Relaxed crystal structures

Al3C2 (P-3m1), relaxed in r2SCAN:
{"group": "P-3m1", "cell": {"a": 3.114, "c": 6.851}, "sites": [["Al", "1a", 0, 0, 0], ["Al", "2d", "1/3", "2/3", 0.3067], ["C", "2d", "1/3", "2/3", 0.8174]]}

Al3C2 (P-3m1), relaxed in r2SCAN:
{"group": "P-3m1", "cell": {"a": 3.286, "c": 12.971}, "sites": [["Al", "2c", 0, 0, 0.1004], ["C", "2d", "1/3", "2/3", 0.1786], ["Al", "2d", "2/3", "1/3", 0.2551], ["C", "2d", "2/3", "1/3", 0.4027], ["Al", "2d", "1/3", "2/3", 0.4293]]}

Al3C2 (C2/m), relaxed in r2SCAN:
{"group": "C2/m", "cell": {"a": 6.017, "b": 9.935, "c": 8.427, "beta": 103.08}, "sites": [["C", "4g", 0, 0.3176, 0], ["Al", "4i", 0.6922, 0, 0.1132], ["Al", "8j", 0.7295, 0.3359, 0.1173], ["C", "4i", 0.7881, 0, 0.3469], ["C", "8j", 0.7888, 0.3338, 0.3512], ["Al", "4i", 0.1274, 0, 0.3877], ["Al", "8j", 0.1292, 0.3333, 0.3895]]}

Al3C2 (P-3m1), relaxed in r2SCAN:
{"group": "P-3m1", "cell": {"a": 3.331, "c": 93.04}, "sites": [["Al", "2d", "2/3", "1/3", 0.0098], ["C", "2d", "1/3", "2/3", 0.0134], ["Al", "2d", "1/3", "2/3", 0.034], ["C", "2d", "2/3", "1/3", 0.0447], ["Al", "2c", 0, 0, 0.0554], ["C", "2c", 0, 0, 0.076], ["Al", "2d", "2/3", "1/3", 0.0796], ["Al", "2c", 0, 0, 0.0992], ["C", "2d", "2/3", "1/3", 0.1029], ["Al", "2d", "2/3", "1/3", 0.1235], ["C", "2c", 0, 0, 0.1342], ["Al", "2d", "1/3", "2/3", 0.1448], ["C", "2d", "1/3", "2/3", 0.1654], ["Al", "2c", 0, 0, 0.1691], ["Al", "2d", "1/3", "2/3", 0.1887], ["C", "2c", 0, 0, 0.1923], ["Al", "2c", 0, 0, 0.2129], ["C", "2d", "1/3", "2/3", 0.2236], ["Al", "2d", "2/3", "1/3", 0.2343], ["C", "2d", "2/3", "1/3", 0.2548], ["Al", "2d", "1/3", "2/3", 0.2585], ["Al", "2d", "2/3", "1/3", 0.2781], ["C", "2d", "1/3", "2/3", 0.2817], ["Al", "2d", "1/3", "2/3", 0.3023], ["C", "2d", "2/3", "1/3", 0.313], ["Al", "2c", 0, 0, 0.3237], ["C", "2c", 0, 0, 0.3443], ["Al", "2d", "2/3", "1/3", 0.3479], ["Al", "2c", 0, 0, 0.3675], ["C", "2d", "2/3", "1/3", 0.3712], ["Al", "2d", "2/3", "1/3", 0.3918], ["C", "2c", 0, 0, 0.4025], ["Al", "2d", "1/3", "2/3", 0.413], ["C", "2d", "1/3", "2/3", 0.4339], ["Al", "2c", 0, 0, 0.437], ["Al", "2d", "1/3", "2/3", 0.4575], ["Al", "2d", "2/3", "1/3", 0.4786], ["Al", "1b", 0, 0, 0.5]]}

Al3C2 (P-3m1), relaxed in r2SCAN:
{"group": "P-3m1", "cell": {"a": 3.337, "c": 99.336}, "sites": [["Al", "2d", "2/3", "1/3", 0.0092], ["C", "2d", "1/3", "2/3", 0.0126], ["Al", "2d", "1/3", "2/3", 0.0319], ["C", "2d", "2/3", "1/3", 0.0419], ["Al", "2c", 0, 0, 0.0519], ["C", "2c", 0, 0, 0.0711], ["Al", "2d", "2/3", "1/3", 0.0745], ["Al", "2c", 0, 0, 0.0929], ["C", "2d", "2/3", "1/3", 0.0963], ["Al", "2d", "2/3", "1/3", 0.1156], ["C", "2c", 0, 0, 0.1256], ["Al", "2d", "1/3", "2/3", 0.1356], ["C", "2d", "1/3", "2/3", 0.1549], ["Al", "2c", 0, 0, 0.1583], ["Al", "2d", "1/3", "2/3", 0.1766], ["C", "2c", 0, 0, 0.18], ["Al", "2c", 0, 0, 0.1993], ["C", "2d", "1/3", "2/3", 0.2093], ["Al", "2d", "2/3", "1/3", 0.2193], ["C", "2d", "2/3", "1/3", 0.2386], ["Al", "2d", "1/3", "2/3", 0.242], ["Al", "2d", "2/3", "1/3", 0.2604], ["C", "2d", "1/3", "2/3", 0.2638], ["Al", "2d", "1/3", "2/3", 0.283], ["C", "2d", "2/3", "1/3", 0.293], ["Al", "2c", 0, 0, 0.303], ["C", "2c", 0, 0, 0.3223], ["Al", "2d", "2/3", "1/3", 0.3257], ["Al", "2c", 0, 0, 0.3441], ["C", "2d", "2/3", "1/3", 0.3475], ["Al", "2d", "2/3", "1/3", 0.3667], ["C", "2c", 0, 0, 0.3768], ["Al", "2d", "1/3", "2/3", 0.3868], ["C", "2d", "1/3", "2/3", 0.406], ["Al", "2c", 0, 0, 0.4094], ["Al", "2d", "1/3", "2/3", 0.428], ["C", "2c", 0, 0, 0.4312], ["Al", "2c", 0, 0, 0.4506], ["Al", "2d", "2/3", "1/3", 0.4698], ["Al", "2d", "1/3", "2/3", 0.4899]]}

Al3C2 (P-3m1), no spin, relaxed in r2SCAN:
{"group": "P-3m1", "cell": {"a": 3.34, "c": 80.557}, "sites": [["Al", "2d", "2/3", "1/3", 0.0113], ["C", "2d", "1/3", "2/3", 0.0155], ["Al", "2d", "1/3", "2/3", 0.0393], ["C", "2d", "2/3", "1/3", 0.0516], ["Al", "2c", 0, 0, 0.0639], ["C", "2c", 0, 0, 0.0877], ["Al", "2d", "2/3", "1/3", 0.0919], ["Al", "2c", 0, 0, 0.1145], ["C", "2d", "2/3", "1/3", 0.1187], ["Al", "2d", "2/3", "1/3", 0.1425], ["C", "2c", 0, 0, 0.1548], ["Al", "2d", "1/3", "2/3", 0.1671], ["C", "2d", "1/3", "2/3", 0.1909], ["Al", "2c", 0, 0, 0.1951], ["Al", "2d", "1/3", "2/3", 0.2177], ["C", "2c", 0, 0, 0.2219], ["Al", "2c", 0, 0, 0.2457], ["C", "2d", "1/3", "2/3", 0.258], ["Al", "2d", "2/3", "1/3", 0.2703], ["C", "2d", "2/3", "1/3", 0.2941], ["Al", "2d", "1/3", "2/3", 0.2983], ["Al", "2d", "2/3", "1/3", 0.3209], ["C", "2d", "1/3", "2/3", 0.3251], ["Al", "2d", "1/3", "2/3", 0.3489], ["C", "2d", "2/3", "1/3", 0.3612], ["Al", "2c", 0, 0, 0.3736], ["C", "2c", 0, 0, 0.3973], ["Al", "2d", "2/3", "1/3", 0.4015], ["Al", "2c", 0, 0, 0.4243], ["C", "2d", "2/3", "1/3", 0.4283], ["Al", "2d", "2/3", "1/3", 0.4523], ["Al", "2d", "1/3", "2/3", 0.4755], ["Al", "1b", 0, 0, 0.5]]}

Al3C2 (P-3m1), relaxed in r2SCAN:
{"group": "P-3m1", "cell": {"a": 3.364, "c": 24.665}, "sites": [["Al", "2d", "2/3", "1/3", 0.0369], ["C", "2d", "1/3", "2/3", 0.0504], ["Al", "2d", "1/3", "2/3", 0.128], ["C", "2d", "2/3", "1/3", 0.1682], ["Al", "2c", 0, 0, 0.2084], ["C", "2c", 0, 0, 0.2861], ["Al", "2d", "2/3", "1/3", 0.2995], ["Al", "2c", 0, 0, 0.3738], ["C", "2d", "2/3", "1/3", 0.3867], ["Al", "2d", "2/3", "1/3", 0.4651]]}

Al3C2 (P-3m1), relaxed in r2SCAN:
{"group": "P-3m1", "cell": {"a": 3.32, "c": 87.568}, "sites": [["Al", "2d", "2/3", "1/3", 0.0104], ["C", "2d", "1/3", "2/3", 0.0143], ["Al", "2d", "1/3", "2/3", 0.0362], ["C", "2d", "2/3", "1/3", 0.0476], ["Al", "2c", 0, 0, 0.0589], ["C", "2c", 0, 0, 0.0808], ["Al", "2d", "2/3", "1/3", 0.0847], ["Al", "2c", 0, 0, 0.1055], ["C", "2d", "2/3", "1/3", 0.1094], ["Al", "2d", "2/3", "1/3", 0.1313], ["C", "2c", 0, 0, 0.1427], ["Al", "2d", "1/3", "2/3", 0.154], ["C", "2d", "1/3", "2/3", 0.1759], ["Al", "2c", 0, 0, 0.1798], ["Al", "2d", "1/3", "2/3", 0.2007], ["C", "2c", 0, 0, 0.2046], ["Al", "2c", 0, 0, 0.2264], ["C", "2d", "1/3", "2/3", 0.2378], ["Al", "2d", "2/3", "1/3", 0.2492], ["C", "2d", "2/3", "1/3", 0.271], ["Al", "2d", "1/3", "2/3", 0.2749], ["Al", "2d", "2/3", "1/3", 0.2958], ["C", "2d", "1/3", "2/3", 0.2997], ["Al", "2d", "1/3", "2/3", 0.3215], ["C", "2d", "2/3", "1/3", 0.3329], ["Al", "2c", 0, 0, 0.3443], ["C", "2c", 0, 0, 0.3661], ["Al", "2d", "2/3", "1/3", 0.37], ["Al", "2c", 0, 0, 0.3909], ["C", "2d", "2/3", "1/3", 0.3947], ["Al", "2d", "2/3", "1/3", 0.4166], ["C", "2c", 0, 0, 0.4278], ["Al", "2d", "1/3", "2/3", 0.4398], ["Al", "2c", 0, 0, 0.4648], ["Al", "2d", "2/3", "1/3", 0.4884]]}

Al3C2 (R-3m), relaxed in r2SCAN:
{"group": "R-3m", "cell": {"a": 3.344, "c": 185.717}, "sites": [["Al", "6c", 0, 0, 0.6716], ["C", "6c", 0, 0, 0.3401], ["Al", "6c", 0, 0, 0.3504], ["C", "6c", 0, 0, 0.689], ["Al", "6c", 0, 0, 0.0277], ["C", "6c", 0, 0, 0.038], ["Al", "6c", 0, 0, 0.7065], ["Al", "6c", 0, 0, 0.0497], ["C", "6c", 0, 0, 0.7181], ["Al", "6c", 0, 0, 0.7284], ["C", "6c", 0, 0, 0.0671], ["Al", "6c", 0, 0, 0.4058], ["C", "6c", 0, 0, 0.4161], ["Al", "6c", 0, 0, 0.0846], ["Al", "6c", 0, 0, 0.4277], ["C", "6c", 0, 0, 0.0962], ["Al", "6c", 0, 0, 0.1065], ["C", "6c", 0, 0, 0.4452], ["Al", "6c", 0, 0, 0.7839], ["C", "6c", 0, 0, 0.7942], ["Al", "6c", 0, 0, 0.4627], ["Al", "6c", 0, 0, 0.8059], ["C", "6c", 0, 0, 0.4743], ["Al", "6c", 0, 0, 0.4847], ["Al", "6c", 0, 0, 0.1614]]}

Al3C2 (P3m1), no spin, relaxed in r2SCAN:
{"group": "P3m1", "cell": {"a": 3.349, "c": 43.273}, "sites": [["Al", "1c", "2/3", "1/3", 0.021], ["C", "1b", "1/3", "2/3", 0.0288], ["Al", "1b", "1/3", "2/3", 0.073], ["C", "1c", "2/3", "1/3", 0.0959], ["Al", "1a", 0, 0, 0.1189], ["C", "1a", 0, 0, 0.1631], ["Al", "1c", "2/3", "1/3", 0.1709], ["Al", "1a", 0, 0, 0.213], ["C", "1c", "2/3", "1/3", 0.2207], ["Al", "1c", "2/3", "1/3", 0.265], ["C", "1a", 0, 0, 0.2879], ["Al", "1b", "1/3", "2/3", 0.3109], ["C", "1b", "1/3", "2/3", 0.3552], ["Al", "1a", 0, 0, 0.3628], ["Al", "1b", "1/3", "2/3", 0.4053], ["C", "1a", 0, 0, 0.4127], ["Al", "1a", 0, 0, 0.4573], ["Al", "1c", "2/3", "1/3", 0.5001], ["Al", "1a", 0, 0, 0.5426], ["C", "1a", 0, 0, 0.5872], ["Al", "1c", "2/3", "1/3", 0.5946], ["Al", "1a", 0, 0, 0.6371], ["C", "1c", "2/3", "1/3", 0.6447], ["Al", "1c", "2/3", "1/3", 0.689], ["C", "1a", 0, 0, 0.712], ["Al", "1b", "1/3", "2/3", 0.7349], ["C", "1b", "1/3", "2/3", 0.7792], ["Al", "1a", 0, 0, 0.7869], ["Al", "1b", "1/3", "2/3", 0.829], ["C", "1a", 0, 0, 0.8368], ["Al", "1a", 0, 0, 0.881], ["C", "1b", "1/3", "2/3", 0.9039], ["Al", "1c", "2/3", "1/3", 0.9269], ["C", "1c", "2/3", "1/3", 0.9711], ["Al", "1b", "1/3", "2/3", 0.9789]]}

Al3C2 (P-3), relaxed in r2SCAN:
{"group": "P-3", "cell": {"a": 5.829, "c": 24.642}, "sites": [["Al", "2c", 0, 0, 0.126], ["Al", "2c", 0, 0, 0.2914], ["Al", "2d", "1/3", "2/3", 0.1234], ["Al", "2d", "1/3", "2/3", 0.2913], ["Al", "2d", "1/3", "2/3", 0.7085], ["Al", "2d", "1/3", "2/3", 0.8718], ["Al", "6g", 0.0002, 0.3335, 0.3719], ["Al", "6g", 0, 0.3334, 0.5369], ["Al", "6g", 0.0018, 0.6677, 0.2002], ["Al", "6g", 0.0691, 0.3719, 0.9649], ["C", "2c", 0, 0, 0.2137], ["C", "2d", "1/3", "2/3", 0.2135], ["C", "2d", "1/3", "2/3", 0.7861], ["C", "6g", 0, 0.3333, 0.4496], ["C", "6g", 0, 0.3334, 0.6683], ["C", "6g", -0.001, 0.667, 0.1127]]}

Al3C2 (C2/c), relaxed in r2SCAN:
{"group": "C2/c", "cell": {"a": 100.765, "b": 3.315, "c": 5.758, "beta": 91.04}, "sites": [["Al", "8f", 0.0089, 0.25, 0.4193], ["Al", "8f", 0.0316, 0.25, 0.0941], ["Al", "8f", 0.0514, 0.25, 0.4332], ["Al", "8f", 0.0738, 0.25, 0.7735], ["Al", "8f", 0.0919, 0.25, 0.4464], ["Al", "8f", 0.1143, 0.25, 0.7866], ["Al", "8f", 0.1341, 0.2498, 0.1257], ["Al", "8f", 0.1565, 0.2505, 0.466], ["Al", "8f", 0.1746, 0.2495, 0.1388], ["Al", "8f", 0.197, 0.2479, 0.4789], ["Al", "8f", 0.2168, 0.2564, 0.8189], ["Al", "8f", 0.2416, 0.4728, 0.8679], ["C", "8f", 0.0125, 0.25, 0.0875], ["C", "8f", 0.0415, 0.25, 0.7636], ["C", "8f", 0.0704, 0.25, 0.4395], ["C", "8f", 0.0953, 0.25, 0.7804], ["C", "8f", 0.1242, 0.2501, 0.4561], ["C", "8f", 0.1531, 0.2495, 0.1319], ["C", "8f", 0.178, 0.2508, 0.4728], ["C", "8f", 0.2068, 0.2423, 0.1489]]}

Al3C2 (R-3m), no spin, relaxed in r2SCAN:
{"group": "R-3m", "cell": {"a": 3.364, "c": 73.953}, "sites": [["Al", "6c", 0, 0, 0.0695], ["Al", "6c", 0, 0, 0.1247], ["Al", "6c", 0, 0, 0.1783], ["Al", "6c", 0, 0, 0.2335], ["Al", "6c", 0, 0, 0.321], ["Al", "6c", 0, 0, 0.376], ["C", "6c", 0, 0, 0.0954], ["C", "6c", 0, 0, 0.2044], ["C", "6c", 0, 0, 0.2772], ["C", "6c", 0, 0, 0.3501]]}

Al3C2 (P-1), no spin, relaxed in r2SCAN:
{"group": "P-1", "cell": {"a": 5.83, "b": 5.831, "c": 24.714, "alpha": 92.25, "beta": 85.49, "gamma": 120.03}, "sites": [["Al", "2i", 0.0489, 0.3702, 0.035], ["Al", "2i", 0.6174, 0.6901, 0.0351], ["Al", "2i", 0.2986, 0.9396, 0.0351], ["C", "2i", 0.9648, 0.3341, 0.1129], ["C", "2i", 0.2941, -0.0019, 0.1129], ["C", "2i", 0.6288, 0.6688, 0.1129], ["Al", "2i", 0.9541, 0.6646, 0.1258], ["Al", "2i", 0.6266, 0.0041, 0.1258], ["Al", "2i", 0.2937, 0.3318, 0.1258], ["Al", "2i", 0.9355, 0.3345, 0.2002], ["Al", "2i", 0.2657, -0.0016, 0.2002], ["Al", "2i", 0.5993, 0.6681, 0.2002], ["C", "2i", 0.9275, 0.666, 0.2136], ["C", "2i", 0.5962, 0.0017, 0.2136], ["C", "2i", 0.2631, 0.333, 0.2136], ["Al", "2i", 0.9022, 0.6664, 0.2914], ["Al", "2i", 0.57, 0.0011, 0.2914], ["Al", "2i", 0.2368, 0.3332, 0.2914], ["C", "2i", 0.8897, 0.3335, 0.3316], ["C", "2i", 0.2228, 0, 0.3316], ["C", "2i", 0.5561, 0.6669, 0.3316], ["Al", "2i", 0.876, 0, 0.3719], ["Al", "2i", 0.2094, 0.6667, 0.3718], ["Al", "2i", 0.5427, 0.3334, 0.3719], ["C", "2i", 0.8502, 0.0001, 0.4496], ["C", "2i", 0.1835, 0.6667, 0.4496], ["C", "2i", 0.5168, 0.3334, 0.4496], ["Al", "2i", 0.8456, 0.3333, 0.4631], ["Al", "2i", 0.1789, -0.0001, 0.4631], ["Al", "2i", 0.5122, 0.6666, 0.4631]]}
